Relaxed crystal structures

Zn3(PO4)2 (C2), relaxed in HSE06:
{"group": "C2", "cell": {"a": 6.768, "b": 7.53, "c": 6.821, "beta": 91.5}, "sites": [["Zn", "2a", 0, 0.4885, 0], ["Zn", "2b", 0, 0, 0.5], ["Zn", "2b", 0, 0.5004, 0.5], ["P", "4c", 0.2319, 0.7486, 0.2485], ["O", "4c", 0.0493, 0.8605, 0.2729], ["O", "4c", 0.4243, 0.8658, 0.2543], ["O", "4c", 0.2256, 0.6377, 0.0649], ["O", "4c", 0.2493, 0.6251, 0.4356]]}

Zn2P2O7 (P-1), relaxed in HSE06:
{"group": "P-1", "cell": {"a": 4.617, "b": 5.056, "c": 5.742, "alpha": 101.15, "beta": 101.57, "gamma": 101.14}, "sites": [["Zn", "2i", 0.462, 0.3538, 0.7178], ["P", "2i", 0.0875, 0.7955, 0.7951], ["O", "1a", 0, 0, 0], ["O", "2i", 0.2157, 0.386, 0.3703], ["O", "2i", 0.269, 0.9656, 0.6625], ["O", "2i", 0.2711, 0.6193, 0.9216]]}

Zn3(PO4)2 (P-1), relaxed in HSE06:
{"group": "P-1", "cell": {"a": 4.957, "b": 5.182, "c": 6.56, "alpha": 72.91, "beta": 86.69, "gamma": 67.51}, "sites": [["Zn", "1a", 0, 0, 0], ["Zn", "2i", 0.2892, 0.2491, 0.3112], ["P", "2i", 0.3512, 0.3605, 0.7756], ["O", "2i", 0.1319, 0.6673, 0.6702], ["O", "2i", 0.2367, 0.2245, 0.9878], ["O", "2i", 0.3519, 0.6254, 0.1791], ["O", "2i", 0.3979, 0.1587, 0.6328]]}

YZnPO (P4/nmm), relaxed in HSE06:
{"group": "P4/nmm", "origin": 2, "cell": {"a": 3.891, "c": 8.669}, "sites": [["Y", "2c", 0.25, 0.25, 0.1254], ["Zn", "2b", 0.75, 0.25, 0.5], ["P", "2c", 0.25, 0.25, 0.6748], ["O", "2a", 0.75, 0.25, 0]]}

Zn2P2O7 (C2), relaxed in HSE06:
{"group": "C2", "cell": {"a": 5.492, "b": 8.817, "c": 7.212, "beta": 112.92}, "sites": [["Zn", "4c", 0.2753, 0.147, 0.1544], ["P", "4c", 0.8373, -0.0059, 0.2773], ["O", "2b", 0, 0.0535, 0.5], ["O", "4c", 0.9143, 0.1116, 0.1502], ["O", "4c", 0.548, -0.0005, 0.2377], ["O", "4c", 0.9321, 0.8376, 0.2559]]}

Zn2P2O7 (P1), relaxed in HSE06:
{"group": "P1", "cell": {"a": 5.179, "b": 5.219, "c": 7.181, "alpha": 102.25, "beta": 101.35, "gamma": 116.21}, "sites": [["Zn", "1a", 0.128, 0.422, 0.154], ["Zn", "1a", 0.5874, 0.8652, 0.8435], ["P", "1a", 0.8451, 0.8402, 0.2779], ["P", "1a", 0.1885, 0.1552, 0.7228], ["O", "1a", 0.981, 0.0782, 0.5009], ["O", "1a", 0.7957, 0.0305, 0.1511], ["O", "1a", 0.9898, 0.1851, 0.8514], ["O", "1a", 0.5526, 0.5692, 0.2582], ["O", "1a", 0.478, 0.4513, 0.7767], ["O", "1a", 0.0821, 0.765, 0.2384], ["O", "1a", 0.2433, 0.8966, 0.7295]]}

ZnP2O6 (Cc), relaxed in HSE06:
{"group": "Cc", "cell": {"a": 7.732, "b": 7.719, "c": 16.669, "beta": 91.71}, "sites": [["Zn", "4a", 0, 0.0877, 0], ["Zn", "4a", 0.1062, 0.1896, 0.2233], ["P", "4a", 0.1878, 0.2218, 0.7456], ["P", "4a", 0.1905, 0.484, 0.3611], ["P", "4a", 0.4138, 0.0073, 0.9789], ["P", "4a", 0.4281, 0.2614, 0.112], ["O", "4a", 0.0088, 0.4407, 0.3991], ["O", "4a", 0.0507, 0.3067, 0.6834], ["O", "4a", 0.1391, 0.0413, 0.7645], ["O", "4a", 0.1507, 0.3299, 0.824], ["O", "4a", 0.2185, 0.3551, 0.2968], ["O", "4a", 0.2276, 0.0379, 0.9622], ["O", "4a", 0.2469, 0.2113, 0.1287], ["O", "4a", 0.3262, 0.4939, 0.9249], ["O", "4a", 0.3632, 0.2564, 0.7159], ["O", "4a", 0.4676, 0.4467, 0.0958], ["O", "4a", 0.4701, 0.1656, 0.5081], ["O", "4a", 0.4939, 0.1489, 0.0392]]}
